Relaxed structures from a DFT study of interstitial S inside the layer in free-standing monolayer MoS2 (2H) under 4% biaxial tension

They can include metastable forms and reference structures, such as a clean host or a free molecule. Learned potentials proposed many of the starting structures, and made any amorphous part.

A slab (Mo36S73), relaxed in rev-vdW-DF2:
109
Lattice="19.7809 0 0 -9.8905 17.1308 0 0 0 19" pbc="T T F"
S 6.594 1.904 7.835
S 9.89 1.901 7.811
S 13.186 1.904 7.834
S 4.937 4.776 7.832
S 8.239 4.76 7.811
S 11.541 4.76 7.811
S 14.844 4.776 7.83
S -3.285 7.62 7.845
S 3.286 7.62 7.846
S 6.574 7.612 7.832
S 9.89 7.614 7.836
S 13.206 7.613 7.831
S 0 13.31 7.845
S -1.638 16.163 7.83
S 1.637 16.163 7.83
S 3.286 1.932 7.909
S 16.495 1.933 7.908
S -1.641 4.762 7.887
S 1.641 4.762 7.888
S 0 7.616 7.854
S -4.939 10.473 7.887
S -1.646 10.467 7.854
S 1.647 10.467 7.854
S 4.939 10.473 7.888
S 8.212 10.464 7.909
S 11.569 10.465 7.909
S -3.297 13.316 7.887
S 3.298 13.315 7.887
S -4.926 16.155 7.909
S 4.926 16.155 7.908
S 0 1.913 7.982
S -6.585 13.319 7.983
S 6.586 13.319 7.982
S 9.89 13.32 8.207
S -8.239 16.181 8.207
S 8.239 16.181 8.206
Mo 8.251 2.861 9.342
Mo 11.529 2.861 9.341
Mo 9.89 5.7 9.342
Mo 6.644 0.001 9.377
Mo 9.89 0.001 9.35
Mo 13.137 0.001 9.376
Mo 4.971 2.898 9.377
Mo 14.81 2.899 9.376
Mo -3.304 5.732 9.381
Mo 0 5.741 9.405
Mo 3.304 5.732 9.382
Mo 6.594 5.71 9.352
Mo 13.187 5.71 9.351
Mo -4.93 8.548 9.382
Mo 4.93 8.548 9.382
Mo 8.217 8.521 9.378
Mo 11.564 8.522 9.377
Mo -1.643 8.568 9.383
Mo 1.643 8.568 9.383
Mo -3.27 11.405 9.405
Mo 0 11.414 9.382
Mo 3.27 11.405 9.405
Mo -1.626 14.271 9.381
Mo 1.626 14.271 9.381
Mo 3.444 0.085 9.481
Mo 16.337 0.085 9.479
Mo -1.649 2.917 9.472
Mo 1.649 2.916 9.473
Mo 9.89 11.251 9.481
Mo -6.541 11.39 9.473
Mo 6.541 11.39 9.473
Mo -4.892 14.245 9.473
Mo 4.892 14.245 9.472
Mo -0.001 0.268 9.74
Mo -8.009 14.142 9.74
Mo 8.009 14.142 9.739
S 9.889 15.227 10.568
S 6.632 1.925 10.887
S 9.89 1.912 10.871
S 13.149 1.925 10.886
S -1.67 4.841 10.948
S 1.669 4.841 10.949
S 4.97 4.789 10.901
S 8.25 4.754 10.872
S 11.531 4.754 10.871
S 14.811 4.789 10.9
S -3.29 7.617 10.914
S 0 7.638 10.924
S 3.29 7.617 10.915
S 6.579 7.577 10.901
S 9.891 7.57 10.887
S 13.202 7.577 10.901
S -4.884 10.409 10.948
S 4.884 10.409 10.949
S -1.627 10.457 10.924
S 1.628 10.457 10.924
S -3.214 13.301 10.948
S 0 13.316 10.914
S 3.215 13.301 10.948
S -1.609 16.185 10.9
S 1.609 16.185 10.9
S 3.383 2.013 10.965
S 16.397 2.014 10.964
S 8.19 10.339 10.966
S 11.591 10.339 10.965
S -4.806 16.198 10.965
S 4.806 16.199 10.964
S -0.001 2.161 11.138
S -6.37 13.195 11.138
S 6.371 13.195 11.138
S 9.89 12.864 11.189
S -7.842 16.406 11.189
S 7.843 16.41 11.187

A slab (Mo36S73, charge -1, net moment 1 μB), relaxed in rev-vdW-DF2:
109
Lattice="19.7809 0 0 -9.8905 17.1308 0 0 0 19" pbc="T T F"
S -7.544 15.776 7.601
S -0.132 2.154 7.917
S -1.7 4.921 7.943
S -3.159 13.244 7.946
S 4.779 16.142 7.943
S 7.958 16.167 7.917
S 3.214 1.81 8.029
S 6.585 1.889 7.973
S 9.869 1.906 7.975
S 13.138 1.918 7.976
S 16.418 1.942 8.012
S 4.926 4.718 7.982
S 1.626 4.81 7.977
S 8.223 4.761 7.974
S 11.509 4.776 7.975
S 14.798 4.794 7.976
S 3.311 7.609 7.973
S 6.598 7.611 7.974
S 9.879 7.629 7.974
S 13.174 7.63 7.975
S -3.296 7.653 7.962
S 0.016 7.653 7.961
S -4.876 10.422 7.962
S -1.594 10.448 7.961
S 1.675 10.453 7.965
S 4.957 10.459 7.973
S 8.268 10.506 7.982
S 11.547 10.483 7.973
S -6.392 13.179 7.977
S 0.046 13.287 7.961
S 3.271 13.29 7.961
S 6.538 13.318 7.977
S 9.93 13.443 8.029
S -4.719 16.077 7.977
S -1.573 16.143 7.962
S 1.615 16.159 7.962
Mo 19.026 0.435 9.499
Mo 4.916 2.803 9.501
Mo 1.544 2.931 9.501
Mo 8.223 2.855 9.501
Mo 11.501 2.87 9.501
Mo 14.773 2.891 9.501
Mo -1.723 3.096 9.501
Mo 3.292 5.71 9.501
Mo 6.578 5.702 9.501
Mo 9.866 5.724 9.501
Mo 13.156 5.736 9.501
Mo -3.333 5.79 9.501
Mo -0.026 5.79 9.501
Mo -4.929 8.562 9.501
Mo -1.628 8.578 9.501
Mo 1.666 8.57 9.501
Mo 4.954 8.56 9.501
Mo 8.242 8.583 9.501
Mo 11.529 8.582 9.501
Mo -6.51 11.327 9.501
Mo -3.219 11.376 9.501
Mo 0.04 11.397 9.501
Mo 3.302 11.403 9.501
Mo 6.591 11.425 9.501
Mo 9.921 11.472 9.501
Mo -7.952 14.228 9.5
Mo -4.744 14.16 9.501
Mo -1.571 14.23 9.501
Mo 1.648 14.251 9.501
Mo 4.863 14.258 9.501
Mo 8.124 14.329 9.501
S -8.777 16.488 9.497
Mo -6.407 16.903 9.5
Mo -3.174 17.105 9.501
Mo 0.011 17.119 9.501
Mo 3.21 17.122 9.501
Mo 6.347 17.074 9.501
S 3.213 1.809 10.972
S 6.585 1.89 11.029
S 9.869 1.906 11.028
S 13.138 1.918 11.026
S 16.418 1.941 10.989
S 4.925 4.717 11.02
S 1.626 4.809 11.025
S 8.223 4.761 11.028
S 11.509 4.776 11.028
S 14.798 4.794 11.026
S 3.311 7.608 11.03
S 6.598 7.611 11.028
S 9.879 7.629 11.028
S 13.174 7.63 11.028
S -3.296 7.653 11.04
S 0.016 7.653 11.041
S -4.876 10.422 11.041
S -1.594 10.448 11.042
S 1.675 10.453 11.038
S 4.957 10.459 11.03
S 8.268 10.507 11.02
S 11.546 10.484 11.029
S -6.393 13.18 11.025
S 0.046 13.287 11.042
S 3.271 13.29 11.041
S 6.539 13.318 11.025
S 9.93 13.444 10.972
S -4.72 16.078 11.025
S -1.573 16.143 11.041
S 1.615 16.159 11.04
S -0.131 2.153 11.083
S -1.7 4.92 11.059
S -3.159 13.245 11.057
S 4.779 16.142 11.059
S 7.959 16.168 11.084
S -7.545 15.777 11.399

A slab (Mo36S73, charge -2), relaxed in rev-vdW-DF2:
109
Lattice="19.7809 0 0 -9.8905 17.1308 0 0 0 19" pbc="T T F"
S -7.494 15.747 7.576
S -0.165 2.139 7.91
S -1.711 4.914 7.95
S -3.14 13.233 7.942
S 7.955 16.204 7.91
S 3.197 1.78 8.038
S 6.57 1.885 7.976
S 9.857 1.907 7.975
S 13.122 1.923 7.978
S 16.39 1.958 8.008
S 4.908 4.712 7.982
S 1.608 4.789 7.978
S 8.209 4.764 7.975
S 11.496 4.783 7.976
S 14.786 4.805 7.978
S 0.016 7.645 7.96
S 3.305 7.603 7.974
S 6.589 7.617 7.975
S 9.869 7.64 7.975
S 13.168 7.641 7.975
S -3.295 7.652 7.961
S -4.865 10.418 7.959
S -1.585 10.441 7.96
S 1.68 10.451 7.964
S 4.959 10.467 7.974
S 8.264 10.524 7.982
S 11.543 10.499 7.977
S -6.368 13.169 7.977
S 0.056 13.282 7.96
S 3.277 13.294 7.961
S 6.547 13.344 7.979
S 9.947 13.473 8.039
S -4.698 16.061 7.977
S -1.564 16.135 7.959
S 1.616 16.158 7.961
S 4.78 16.155 7.95
Mo 19.062 0.415 9.501
Mo 4.897 2.799 9.5
Mo 1.49 2.907 9.502
Mo 8.21 2.856 9.5
Mo 11.486 2.875 9.501
Mo 14.754 2.902 9.502
Mo -1.75 3.081 9.502
Mo 3.276 5.702 9.501
Mo 6.563 5.703 9.5
Mo 9.853 5.732 9.5
Mo 13.143 5.746 9.501
Mo -3.34 5.794 9.501
Mo -0.033 5.784 9.501
Mo -4.926 8.563 9.501
Mo -1.624 8.574 9.501
Mo 1.664 8.567 9.501
Mo 4.948 8.564 9.5
Mo 8.233 8.595 9.5
Mo 11.522 8.593 9.5
Mo -6.493 11.321 9.501
Mo -3.207 11.368 9.501
Mo 0.047 11.393 9.5
Mo 3.303 11.406 9.501
Mo 6.591 11.443 9.501
Mo 9.915 11.491 9.501
Mo -4.718 14.145 9.501
Mo -7.921 14.227 9.5
Mo -1.558 14.223 9.501
Mo 1.653 14.251 9.501
Mo 4.864 14.267 9.501
Mo 8.118 14.387 9.502
S -8.749 16.472 9.497
Mo -6.391 16.878 9.5
Mo -3.16 17.093 9.501
Mo 0.012 17.115 9.501
Mo 3.203 17.126 9.501
Mo 6.347 17.105 9.502
S 3.198 1.779 10.963
S 6.57 1.885 11.024
S 9.857 1.907 11.026
S 13.122 1.924 11.025
S 16.39 1.958 10.996
S 4.908 4.712 11.019
S 1.608 4.789 11.024
S 8.209 4.764 11.026
S 11.495 4.784 11.025
S 14.786 4.805 11.025
S 0.016 7.646 11.041
S 3.305 7.603 11.027
S 6.589 7.617 11.025
S 9.869 7.64 11.026
S 13.167 7.641 11.026
S -3.295 7.653 11.04
S -4.865 10.418 11.043
S -1.584 10.441 11.041
S 1.68 10.451 11.037
S 4.959 10.467 11.027
S 8.264 10.524 11.019
S 11.543 10.498 11.024
S -6.369 13.169 11.025
S 0.056 13.282 11.041
S 3.277 13.294 11.041
S 6.547 13.343 11.024
S 9.948 13.472 10.964
S -4.699 16.061 11.025
S -1.565 16.135 11.043
S 1.615 16.158 11.041
S -0.164 2.138 11.093
S -1.71 4.914 11.053
S -3.14 13.233 11.059
S 4.779 16.155 11.053
S 7.957 16.204 11.093
S -7.496 15.748 11.424
